Relaxed surfaces of Y3Zr2N4 (P-3m1)

Miller indices refer to the conventional cell with roughly a = 3.3 Å, c = 13.9 Å. A slab's termination, or an adsorbate's site, needn't be the most stable one. Unless it was free, the lattice is the bulk crystal's, which may come from another functional.

A (0001) slab (4 N, 3 Y and 2 Zr atoms), relaxed in PBEsol:
9
Lattice="3.3242 0 0 -1.6621 2.8789 0 0 0 26.0075" pbc="T T F"
Y 1.662 0.96 7.657
N 0 0 9.037
Zr 0 1.919 10.268
N 1.662 0.96 11.574
Y 0 0 13.004
N 0 1.919 14.433
Zr 1.662 0.96 15.74
N 0 0 16.97
Y 0 1.919 18.351

A (01-14) slab (20 N, 15 Y and 10 Zr atoms), relaxed in PBEsol:
45
Lattice="3.3242 0 0 0 18.0919 0 0 0 25.0758" pbc="T T F"
Y 1.662 4.52 7.54
N 0 2.921 7.773
Zr 1.662 1.397 8.074
N 0 17.952 8.073
Y 1.662 16.206 8.236
Y 1.662 9.87 8.39
N 0 11.429 8.42
N 0 14.538 8.413
Zr 1.662 13.017 8.629
Y 0 6.529 9.71
N 1.662 4.861 9.876
Zr 0 3.323 10.055
N 1.662 1.656 10.15
Y 0 18.011 10.455
N 1.662 16.334 10.569
N 1.662 13.177 10.748
Zr 0 14.747 10.731
Y 0 11.445 10.859
Y 1.662 8.422 11.941
N 0 6.731 12.068
Zr 1.662 5.162 12.156
N 0 3.546 12.297
Y 1.662 1.832 12.538
N 0 0.118 12.778
Zr 1.662 16.595 12.92
N 0 15.026 13.008
Y 1.662 13.335 13.134
Y 0 10.311 14.217
Zr 0 7.01 14.344
N 1.662 8.58 14.327
N 1.662 5.422 14.507
Y 0 3.746 14.62
N 1.662 2.008 14.926
Zr 0 0.341 15.021
N 1.662 16.896 15.199
Y 0 15.228 15.366
Zr 1.662 8.74 16.447
N 0 7.219 16.663
N 0 10.328 16.655
Y 1.662 11.886 16.686
Y 1.662 5.551 16.84
Zr 1.662 2.268 17.002
N 0 3.805 17.003
N 0 0.744 17.303
Y 1.662 17.236 17.536

A (02-27) slab (36 N, 27 Y and 18 Zr atoms), relaxed in PBEsol:
81
Lattice="3.3242 0 0 -1.6621 34.4232 0 0 0 24.7591" pbc="T T F"
Y 0 6.352 7.543
N 1.662 4.743 7.685
Y 1.662 28.03 7.657
N 1.662 1.676 7.802
N 0 29.587 7.771
Zr 0 3.207 7.894
N 0 32.683 7.939
Y 1.662 34.353 7.859
Zr 1.662 31.154 8.062
Y 0 24.41 8.621
Y 0 11.657 8.848
N 1.662 22.792 8.802
N 1.662 19.715 8.922
N 1.662 13.212 8.983
Y 0 17.975 9.021
Zr 0 21.25 9.007
N 1.662 16.292 9.132
Zr 0 14.778 9.276
Y 1.662 8.217 9.835
N 0 6.548 9.899
N 0 3.341 9.982
Zr 1.662 5.005 9.986
Y 1.662 1.593 10.185
Y 0 29.461 10.197
N 1.662 31.19 10.187
N 1.662 34.341 10.197
Zr 0 32.753 10.265
Y 1.662 26.283 10.932
N 0 24.607 10.989
N 0 21.415 11.08
Zr 1.662 23.063 11.102
N 0 17.988 11.341
Y 1.662 19.672 11.306
Y 1.662 13.092 11.42
N 0 14.829 11.401
Zr 1.662 16.404 11.462
N 1.662 5.091 12.241
Zr 0 6.705 12.194
N 1.662 8.272 12.205
Y 0 9.964 12.175
Y 0 3.371 12.38
N 1.662 1.651 12.518
Zr 0 0.036 12.565
Y 1.662 31.2 12.584
N 0 32.892 12.554
Zr 0 24.761 13.297
Y 0 28.073 13.339
N 1.662 23.177 13.418
N 1.662 26.336 13.358
Y 0 21.492 13.453
Zr 0 18.101 13.657
N 1.662 19.749 13.679
Y 0 14.881 13.827
N 1.662 16.557 13.77
Zr 1.662 8.412 14.494
Y 1.662 5.148 14.574
N 0 6.824 14.562
N 0 9.975 14.572
Y 1.662 11.703 14.562
Zr 1.662 1.736 14.773
N 0 3.4 14.777
N 0 0.193 14.86
Y 0 32.948 14.925
Zr 1.662 26.387 15.483
N 0 24.873 15.628
Y 1.662 23.19 15.738
Zr 1.662 19.915 15.752
N 0 21.45 15.837
N 0 27.952 15.776
Y 1.662 29.507 15.911
N 0 18.372 15.957
Y 1.662 16.755 16.138
Zr 0 10.01 16.697
N 1.662 8.482 16.82
Zr 0 3.534 16.865
Y 0 6.811 16.9
N 1.662 5.066 16.957
N 1.662 11.578 16.988
N 1.662 1.998 17.074
Y 0 13.135 17.102
Y 0 0.389 17.216

A (01-13) slab (20 N, 15 Y and 10 Zr atoms), relaxed in PBEsol:
45
Lattice="3.3242 0 0 -1.6621 16.4105 0 0 0 25.9843" pbc="T T F"
Y 0 8.5 7.633
N 1.662 10.044 7.839
Zr 0 11.591 8.228
N 1.662 13.126 8.2
Y 0 14.799 8.236
N 0 0.133 8.302
Y 1.662 4.819 8.323
N 0 3.192 8.395
Zr 1.662 1.649 8.498
Y 1.662 9.77 10.261
N 0 11.497 10.348
Zr 1.662 13.056 10.523
N 1.662 1.649 10.589
N 0 14.638 10.569
Zr 0 3.301 10.708
N 1.662 4.839 10.728
Y 0 6.508 10.744
Y 1.662 16.307 10.679
Y 0 11.381 12.7
N 1.662 13.052 12.828
Zr 0 14.597 12.948
Y 1.662 1.515 12.992
N 0 3.234 12.963
Zr 1.662 4.844 13.037
N 1.662 16.206 13.021
N 0 6.389 13.156
Y 1.662 8.059 13.285
Y 1.662 12.932 15.24
Y 0 3.134 15.305
N 0 14.602 15.256
Zr 1.662 16.14 15.276
N 1.662 1.381 15.396
N 1.662 4.803 15.415
Zr 0 6.385 15.461
N 1.662 7.944 15.636
Y 0 9.671 15.723
Zr 1.662 1.381 17.486
N 1.662 16.249 17.589
N 0 2.898 17.682
Y 1.662 4.642 17.748
Y 0 14.622 17.661
N 0 6.314 17.784
Zr 1.662 7.849 17.756
N 0 9.397 18.145
Y 1.662 10.941 18.351
